Relaxed structures: Pmn21 Cu2ZnSiS4(110) on Fm-3m KCl(100)

2 cells of Cu2ZnSiS4(110) on 6 of KCl(100), with [001] along [001]; the film is strained by +2.3% and −3.4% in the plane and +0.8% along its normal. The learned potential PET-MAD placed the film on the substrate, for up to three pairs of terminations. DFT then relaxed up to 6 Å on each side of the interface, with the rest of the substrate held and the rest of the film rigid, and the same atoms of each slab alone.

The interface (36 Cl, 32 Cu, 36 K, 64 S, 16 Si and 16 Zn atoms), relaxed in r2SCAN+rVV10:
200
Lattice="4.4126 4.4126 0 -13.2377 13.2377 0 0 0 50.4" pbc="T T F"
Cl -0.002 0.002 6.89
K -2.207 2.208 6.915
K 2.205 2.208 6.915
Cl -4.415 4.414 6.89
Cl -0.002 4.414 6.89
K -6.62 6.621 6.915
K -2.207 6.621 6.915
Cl -8.828 8.827 6.89
Cl -4.415 8.827 6.89
K -11.033 11.033 6.915
K -6.62 11.033 6.915
Cl -8.828 13.239 6.89
K 0.007 0.005 10.008
Cl -2.204 2.209 10.008
Cl 2.209 2.209 10.008
K -4.405 4.418 10.008
K 0.007 4.418 10.008
Cl -6.617 6.622 10.008
Cl -2.204 6.622 10.008
K -8.818 8.83 10.008
K -4.405 8.83 10.008
Cl -11.029 11.035 10.008
Cl -6.617 11.035 10.008
K -8.818 13.243 10.008
Cl 0 0 13.132
K -2.206 2.206 13.132
K 2.206 2.206 13.132
Cl -4.413 4.413 13.132
Cl 0 4.413 13.132
K -6.619 6.619 13.132
K -2.206 6.619 13.132
Cl -8.825 8.825 13.132
Cl -4.413 8.825 13.132
K -11.031 11.031 13.132
K -6.619 11.031 13.132
Cl -8.825 13.238 13.132
K 0 0 16.252
Cl -2.206 2.206 16.252
Cl 2.206 2.206 16.252
K -4.413 4.413 16.252
K 0 4.413 16.252
Cl -6.619 6.619 16.252
Cl -2.206 6.619 16.252
K -8.825 8.825 16.252
K -4.413 8.825 16.252
Cl -11.031 11.031 16.252
Cl -6.619 11.031 16.252
K -8.825 13.238 16.252
Cl -4.554 8.679 19.219
K -2.352 10.836 19.325
Cl -13.114 13.358 19.268
K -10.881 15.562 19.346
K -2.153 2.318 19.393
Cl 0.129 4.456 19.414
K -2.156 6.586 19.397
K -6.736 10.964 19.387
Cl -4.453 13.09 19.415
K -6.608 15.395 19.395
Cl -4.433 4.454 19.487
Cl -8.863 13.234 19.477
K -4.866 8.241 22.095
K -12.792 13.596 22.225
Cl -1.901 2.389 22.446
Cl -2.203 6.647 22.434
Cl -6.767 10.688 22.446
Cl -6.681 15.413 22.435
K 0.14 4.693 22.602
K -4.7 13.082 22.573
Cl -10.506 15.96 22.611
Cl -2.765 10.348 22.83
K -8.786 13.079 22.868
K -4.282 4.35 23.033
Zn 2.781 2.887 25.043
S -5.031 7.911 25.049
Zn -3.557 9.76 25.02
S -11.879 14.304 25.048
S 1.923 4.997 25.432
S -4.544 11.781 25.498
Cu -0.633 1.737 25.785
Cu -7.047 8.447 25.823
S -2.829 5.457 26.092
S -9.543 12.015 26.069
S -1.794 9.305 26.429
S -8.573 15.78 26.384
Si -4.629 6.419 26.532
Si -11.402 12.872 26.537
Cu -1.503 7.118 26.686
Cu -8.198 13.626 26.749
S -0.41 3.302 27.363
Si 1.148 4.79 27.408
S -6.961 10.029 27.378
Si -5.401 11.507 27.433
Cu -2.536 4.019 27.836
S 0.359 6.739 27.84
Cu -9.129 10.657 27.844
S -6.278 13.408 27.857
Cu -3.001 8.959 28.389
Cu -9.71 15.472 28.383
S -4.599 7.324 28.492
S -11.311 13.838 28.476
Zn -0.133 1.605 28.94
S 2.631 4.324 28.876
Zn -6.689 8.293 28.913
S -3.931 11.024 28.903
S -2.288 4.926 29.915
Zn -0.661 6.6 29.933
S -8.915 11.55 29.926
Zn -7.286 13.218 29.947
Cu -4.364 5.824 30.21
Cu -11.004 12.409 30.232
S -8.272 15.303 30.249
S -1.615 8.699 30.261
Cu 1.648 4.228 30.952
Cu -4.971 10.846 30.952
S 0.034 2.624 31.058
S -6.585 9.243 31.058
Si -1.891 3.478 31.426
Si -8.51 10.097 31.426
S 1.015 6.36 31.491
S -5.604 12.979 31.491
S -4.077 7.037 32.139
S -10.696 13.656 32.139
Si -2.541 8.537 32.205
Si -9.16 15.155 32.205
S 3.227 3.844 32.574
S -3.392 10.462 32.574
Cu 0.407 1.048 32.685
Cu -6.212 7.667 32.685
S -1.754 4.423 33.351
Cu -0.221 6.098 33.405
S -8.373 11.042 33.351
Cu -6.839 12.717 33.405
S -1.111 8.162 33.741
S -7.73 14.78 33.741
Zn -3.847 5.403 33.764
Zn -10.466 12.022 33.764
S 0.601 2.042 34.737
Zn 2.252 3.714 34.705
S -6.018 8.661 34.737
Zn -4.367 10.333 34.705
Cu -1.471 2.926 35.063
S 1.279 5.797 35.121
Cu -8.089 9.545 35.063
S -5.34 12.415 35.121
Cu -2.095 7.971 35.793
Cu -8.714 14.589 35.793
S -3.709 6.367 35.899
S -10.328 12.986 35.899
Si -5.634 7.221 36.267
S -2.728 10.103 36.333
Si -12.253 13.84 36.267
S -9.347 16.722 36.333
S -1.201 4.161 36.98
Si 0.335 5.661 37.046
S -7.82 10.78 36.98
Si -6.284 12.28 37.046
S -0.516 7.587 37.415
S -7.135 14.206 37.415
Cu -3.336 4.791 37.526
Cu -9.955 11.41 37.526
S 1.121 1.547 38.192
Cu 2.655 3.222 38.246
S -5.498 8.166 38.192
Cu -3.964 9.841 38.246
Zn -0.961 2.505 38.544
Zn -7.58 9.124 38.544
S 1.788 5.287 38.553
S -4.831 11.906 38.553
Zn -1.521 7.494 39.546
Zn -8.14 14.113 39.546
S -3.211 5.839 39.557
S -9.83 12.458 39.557
S -2.51 9.561 40.016
S -9.129 16.18 40.016
Cu -5.275 6.744 40.089
Cu -11.894 13.363 40.089
S -0.804 3.563 40.607
Cu 0.931 5.068 40.634
S -7.423 10.181 40.607
Cu -5.688 11.687 40.634
Si -2.73 4.361 41.036
Si -9.349 10.98 41.036
S 0.202 7.21 41.09
S -6.417 13.829 41.09
Cu -0.618 1.67 41.742
Cu -7.237 8.289 41.742
S -5.042 7.999 42.029
Si -3.46 9.501 41.982
S -11.661 14.618 42.029
Si -10.079 16.12 41.982
S 2.246 4.704 42.43
S -4.373 11.323 42.43
Cu -1.455 7.096 42.583
Cu -8.074 13.715 42.583
Zn -4.716 5.923 42.862
Zn -11.334 12.541 42.862
S -2.561 5.216 42.983
S -9.18 11.835 42.983
S -2.04 9.043 43.52
S -8.659 15.662 43.52

The strained slab of Pmn21 Cu2ZnSiS4(110) alone (32 Cu, 64 S, 16 Si and 16 Zn atoms), relaxed in r2SCAN+rVV10:
128
Lattice="4.4126 4.4126 0 -13.2377 13.2377 0 0 0 32" pbc="T T F"
S -5.146 7.725 6.705
S -11.765 14.344 6.704
S 2.044 5.006 7.242
S -4.575 11.625 7.242
Zn 2.745 2.853 7.371
Zn -3.874 9.472 7.371
Cu -0.484 1.707 7.611
Cu -7.103 8.326 7.611
S -2.872 5.393 7.837
S -9.491 12.012 7.837
S -1.798 9.151 8.204
S -8.416 15.77 8.204
Si -4.694 6.317 8.26
Si -11.312 12.936 8.26
Cu -1.504 6.971 8.489
Cu -8.123 13.589 8.489
S -0.364 3.339 9.13
S -6.983 9.958 9.13
Si 1.192 4.835 9.192
Si -5.427 11.453 9.192
Cu -2.507 4.03 9.608
S 0.38 6.752 9.63
Cu -9.126 10.649 9.608
S -6.239 13.371 9.63
Cu -3.056 8.901 10.139
Cu -9.674 15.52 10.139
S -4.647 7.267 10.219
S -11.266 13.886 10.219
Zn -0.1 1.63 10.692
S 2.665 4.352 10.67
Zn -6.719 8.249 10.692
S -3.954 10.971 10.67
S -2.292 4.92 11.689
Zn -0.664 6.59 11.706
S -8.911 11.539 11.689
Zn -7.283 13.209 11.706
Cu -4.378 5.81 11.97
S -1.634 8.684 12.019
Cu -10.996 12.429 11.97
S -8.253 15.303 12.019
Cu 1.648 4.215 12.718
Cu -4.971 10.834 12.718
S 0.034 2.612 12.824
S -6.585 9.231 12.824
Si -1.891 3.466 13.192
Si -8.51 10.085 13.192
S 1.014 6.348 13.257
S -5.604 12.967 13.257
S -4.077 7.025 13.905
S -10.696 13.644 13.905
Si -2.541 8.524 13.97
Si -9.16 15.143 13.97
S 3.227 3.831 14.34
S -3.392 10.45 14.34
Cu 0.407 1.036 14.451
Cu -6.212 7.655 14.451
S -1.755 4.411 15.117
S -8.374 11.03 15.117
Cu -0.221 6.086 15.171
Cu -6.84 12.705 15.171
Zn -3.847 5.391 15.53
S -1.111 8.149 15.507
Zn -10.466 12.01 15.53
S -7.73 14.768 15.507
S 0.601 2.03 16.503
Zn 2.252 3.702 16.471
S -6.018 8.649 16.503
Zn -4.367 10.32 16.471
Cu -1.471 2.914 16.829
Cu -8.09 9.533 16.829
S 1.279 5.785 16.887
S -5.34 12.403 16.887
Cu -2.095 7.959 17.559
Cu -8.714 14.577 17.559
S -3.709 6.355 17.665
S -10.328 12.974 17.665
Si -5.634 7.209 18.033
Si -12.253 13.828 18.033
S -2.729 10.091 18.099
S -9.348 16.71 18.099
S -1.201 4.149 18.746
S -7.82 10.768 18.746
Si 0.335 5.649 18.812
Si -6.284 12.268 18.812
S -0.516 7.574 19.181
S -7.135 14.193 19.181
Cu -3.337 4.779 19.292
Cu -9.955 11.398 19.292
S 1.121 1.535 19.958
Cu 2.655 3.21 20.012
S -5.498 8.154 19.958
Cu -3.964 9.829 20.012
Zn -0.961 2.493 20.31
S 1.788 5.275 20.32
Zn -7.58 9.112 20.31
S -4.831 11.894 20.32
S -3.211 5.827 21.323
Zn -1.522 7.482 21.312
S -9.83 12.446 21.323
Zn -8.14 14.101 21.312
S -2.51 9.549 21.782
S -9.129 16.168 21.782
Cu -5.275 6.732 21.855
Cu -11.894 13.351 21.855
S -0.805 3.55 22.373
Cu 0.931 5.056 22.4
S -7.423 10.169 22.373
Cu -5.688 11.675 22.4
Si -2.73 4.349 22.802
Si -9.349 10.968 22.802
S 0.202 7.198 22.856
S -6.417 13.817 22.856
Cu -0.619 1.658 23.508
Cu -7.237 8.277 23.508
Si -3.46 9.489 23.748
Si -10.079 16.108 23.748
S -5.042 7.987 23.795
S -11.661 14.606 23.795
S 2.246 4.692 24.196
S -4.373 11.311 24.196
Cu -1.455 7.084 24.349
Cu -8.074 13.703 24.349
Zn -4.716 5.91 24.628
Zn -11.335 12.529 24.628
S -2.561 5.204 24.749
S -9.18 11.822 24.749
S -2.04 9.031 25.286
S -8.659 15.65 25.286
